Relaxed structures from a DFT study of the N-terminated rock-salt TiN(111) / Al-terminated θ-CuAl2(110) junction

They can include metastable forms and reference structures, such as a clean host or a free molecule. Learned potentials proposed many of the starting structures, and made any amorphous part.

One of the parted halves (N95Ti76), relaxed in r2SCAN with the first 76 atoms held:
171
Lattice="12.9287 0 0 -6.5787 11.2119 0 0 0 35" pbc="T T F"
N 0.004 0.017 6.5
N 7.823 0.607 6.5
N 2.714 1.197 6.5
N 10.533 1.788 6.5
N 5.423 2.378 6.5
N 0.314 2.968 6.5
N 8.133 3.558 6.5
N 3.024 4.148 6.5
N -2.086 4.738 6.5
N 5.733 5.328 6.5
N 0.624 5.918 6.5
N 8.443 6.508 6.5
N 3.334 7.098 6.5
N -1.776 7.689 6.5
N 6.044 8.279 6.5
N 0.934 8.869 6.5
N -4.175 9.459 6.5
N 3.644 10.049 6.5
N -1.465 10.639 6.5
Ti 9.526 0.409 7.728
Ti 4.416 0.999 7.728
Ti -0.693 1.589 7.728
Ti 7.126 2.179 7.728
Ti 2.017 2.769 7.728
Ti 9.836 3.359 7.728
Ti 4.726 3.949 7.728
Ti -0.383 4.539 7.728
Ti 7.436 5.13 7.728
Ti 2.327 5.72 7.728
Ti -2.783 6.31 7.728
Ti 5.037 6.9 7.728
Ti -0.073 7.49 7.728
Ti 7.746 8.08 7.728
Ti 2.637 8.67 7.728
Ti -2.473 9.26 7.728
Ti 5.347 9.85 7.728
Ti 0.237 10.44 7.728
Ti -4.872 11.031 7.728
N 11.228 0.21 8.957
N 6.119 0.8 8.957
N 1.01 1.39 8.957
N 8.829 1.98 8.957
N 3.719 2.571 8.957
N -1.39 3.161 8.957
N 6.429 3.751 8.957
N 1.32 4.341 8.957
N 9.139 4.931 8.957
N 4.03 5.521 8.957
N -1.08 6.111 8.957
N 6.739 6.701 8.957
N 1.63 7.291 8.957
N -3.48 7.881 8.957
N 4.34 8.472 8.957
N -0.77 9.062 8.957
N 7.049 9.652 8.957
N 1.94 10.242 8.957
N -3.169 10.832 8.957
Ti 0.003 0.012 10.185
Ti 7.822 0.602 10.185
Ti 2.712 1.192 10.185
Ti 10.532 1.782 10.185
Ti 5.422 2.372 10.185
Ti 0.313 2.962 10.185
Ti 8.132 3.552 10.185
Ti 3.022 4.142 10.185
Ti -2.087 4.732 10.185
Ti 5.732 5.322 10.185
Ti 0.623 5.912 10.185
Ti 8.442 6.503 10.185
Ti 3.333 7.093 10.185
Ti -1.777 7.683 10.185
Ti 6.042 8.273 10.185
Ti 0.933 8.863 10.185
Ti -4.177 9.453 10.185
Ti 3.643 10.043 10.185
Ti -1.467 10.633 10.185
N 9.525 0.404 11.417
N 4.416 0.993 11.416
N -0.694 1.584 11.416
N 7.126 2.174 11.417
N 2.016 2.764 11.417
N 9.835 3.354 11.416
N 4.726 3.944 11.416
N -0.383 4.534 11.416
N 7.435 5.124 11.416
N 2.326 5.714 11.417
N -2.783 6.305 11.416
N 5.036 6.895 11.417
N -0.073 7.485 11.416
N 7.746 8.075 11.416
N 2.636 8.665 11.417
N -2.473 9.255 11.416
N 5.346 9.845 11.416
N 0.237 10.435 11.416
N -4.873 11.025 11.416
Ti 11.229 0.206 12.662
Ti 6.119 0.796 12.662
Ti 1.01 1.386 12.662
Ti 8.829 1.977 12.663
Ti 3.72 2.566 12.661
Ti -1.39 3.158 12.662
Ti 6.43 3.747 12.663
Ti 1.32 4.337 12.663
Ti 9.14 4.927 12.66
Ti 4.03 5.517 12.662
Ti -1.08 6.107 12.661
Ti 6.74 6.697 12.662
Ti 1.63 7.287 12.663
Ti -3.479 7.877 12.662
Ti 4.341 8.468 12.663
Ti -0.769 9.058 12.661
Ti 7.05 9.648 12.661
Ti 1.94 10.238 12.662
Ti -3.169 10.828 12.663
N 0.002 0.008 13.794
N 7.821 0.599 13.795
N 2.712 1.188 13.794
N 10.531 1.779 13.794
N 5.422 2.369 13.794
N 0.312 2.959 13.795
N 8.131 3.549 13.795
N 3.022 4.139 13.794
N -2.087 4.729 13.794
N 5.732 5.319 13.795
N 0.622 5.909 13.795
N 8.441 6.5 13.794
N 3.332 7.089 13.795
N -1.778 7.68 13.795
N 6.042 8.27 13.794
N 0.933 8.86 13.794
N -4.177 9.45 13.795
N 3.642 10.04 13.795
N -1.467 10.63 13.795
Ti 9.527 0.418 15.336
Ti 4.417 1.008 15.335
Ti -0.692 1.598 15.335
Ti 7.128 2.188 15.336
Ti 2.018 2.778 15.335
Ti 9.837 3.368 15.335
Ti 4.728 3.958 15.335
Ti -0.382 4.548 15.335
Ti 7.437 5.139 15.335
Ti 2.328 5.729 15.336
Ti -2.781 6.319 15.335
Ti 5.038 6.909 15.335
Ti -0.072 7.499 15.335
Ti 7.748 8.089 15.335
Ti 2.638 8.679 15.336
Ti -2.471 9.269 15.335
Ti 5.348 9.859 15.335
Ti 0.238 10.449 15.335
Ti -4.871 11.04 15.335
N 11.228 0.212 16.108
N 6.119 0.802 16.108
N 1.009 1.393 16.108
N 8.829 1.983 16.109
N 3.719 2.573 16.107
N -1.39 3.163 16.108
N 6.429 3.753 16.108
N 1.32 4.343 16.109
N 9.139 4.933 16.107
N 4.029 5.523 16.108
N -1.08 6.114 16.108
N 6.739 6.704 16.108
N 1.63 7.294 16.108
N -3.48 7.884 16.108
N 4.339 8.474 16.108
N -0.77 9.064 16.108
N 7.049 9.654 16.108
N 1.94 10.244 16.108
N -3.17 10.834 16.108

One of the parted halves (Al70Cu42), relaxed in r2SCAN with the first 49 atoms held:
112
Lattice="12.9287 0 0 -6.5787 11.2119 0 0 0 35" pbc="T T F"
Al 11.81 0.539 24.201
Al 7.177 2.141 24.201
Al 2.543 3.743 24.201
Al -2.091 5.344 24.201
Al 6.204 6.946 24.201
Al 1.57 8.548 24.201
Al -3.063 10.149 24.201
Al 1.606 1.12 25.555
Al 4.452 1.56 25.555
Al 9.901 2.721 25.555
Al -0.181 3.162 25.555
Al 5.267 4.323 25.555
Al 8.114 4.764 25.555
Al 0.633 5.925 25.555
Al 3.48 6.365 25.555
Al -4 7.526 25.555
Al -1.154 7.967 25.555
Al 4.295 9.128 25.555
Al 7.141 9.569 25.555
Al -0.339 10.73 25.555
Al 2.507 11.171 25.555
Al 11.81 0.539 26.909
Al 7.177 2.141 26.909
Al 2.543 3.743 26.909
Al -2.091 5.344 26.909
Al 6.204 6.946 26.909
Al 1.57 8.548 26.909
Al -3.063 10.149 26.909
Cu 3.029 1.34 27.662
Cu 9.494 1.34 27.662
Cu -1.604 2.942 27.662
Cu 4.86 2.942 27.662
Cu 0.226 4.543 27.662
Cu 6.69 4.543 27.662
Cu 2.057 6.145 27.662
Cu 8.521 6.145 27.662
Cu -2.577 7.747 27.662
Cu 3.887 7.747 27.662
Cu -0.746 9.348 27.662
Cu 5.718 9.348 27.662
Cu -5.38 10.95 27.662
Cu 1.084 10.95 27.662
Al 5.346 0.539 28.416
Al 0.712 2.141 28.416
Al 9.007 3.743 28.416
Al 4.374 5.344 28.416
Al -0.26 6.946 28.416
Al -4.894 8.548 28.416
Al 3.401 10.149 28.416
Al 11.81 0.539 18.862
Al 7.177 2.141 18.862
Al 2.543 3.743 18.862
Al -2.091 5.344 18.862
Al 6.204 6.946 18.862
Al 1.57 8.548 18.862
Al -3.063 10.15 18.862
Cu 3.029 1.34 19.305
Cu 9.493 1.34 19.304
Cu -1.605 2.942 19.305
Cu 4.86 2.942 19.304
Cu 0.226 4.544 19.304
Cu 6.69 4.544 19.305
Cu 2.057 6.145 19.305
Cu 8.521 6.145 19.303
Cu -2.577 7.747 19.305
Cu 3.887 7.747 19.304
Cu -0.746 9.349 19.304
Cu 5.718 9.349 19.305
Cu -5.38 10.95 19.304
Cu 1.084 10.95 19.305
Al 5.346 0.539 19.952
Al 0.712 2.141 19.953
Al 9.007 3.743 19.952
Al 4.373 5.344 19.952
Al -0.26 6.946 19.952
Al -4.894 8.548 19.952
Al 3.401 10.15 19.953
Al 8.086 1.105 21.394
Al 10.901 1.576 21.394
Al 3.452 2.706 21.394
Al 6.267 3.177 21.394
Al -1.181 4.308 21.394
Al 1.633 4.779 21.394
Al 7.114 5.91 21.394
Al -3 6.381 21.394
Al 2.48 7.511 21.394
Al 5.295 7.982 21.394
Al -2.154 9.113 21.394
Al 0.661 9.584 21.394
Al 6.141 10.715 21.394
Al -3.973 11.186 21.394
Al 5.346 0.539 22.7
Al 0.712 2.141 22.7
Al 9.007 3.742 22.7
Al 4.374 5.344 22.7
Al -0.26 6.946 22.7
Al -4.894 8.548 22.7
Al 3.401 10.149 22.7
Cu 3.029 1.34 23.472
Cu 9.494 1.34 23.474
Cu -1.604 2.942 23.472
Cu 4.86 2.942 23.474
Cu 0.226 4.543 23.474
Cu 6.69 4.543 23.472
Cu 2.057 6.145 23.472
Cu 8.521 6.145 23.474
Cu -2.577 7.747 23.472
Cu 3.887 7.747 23.474
Cu -0.746 9.349 23.474
Cu 5.718 9.348 23.472
Cu -5.38 10.95 23.474
Cu 1.084 10.95 23.472
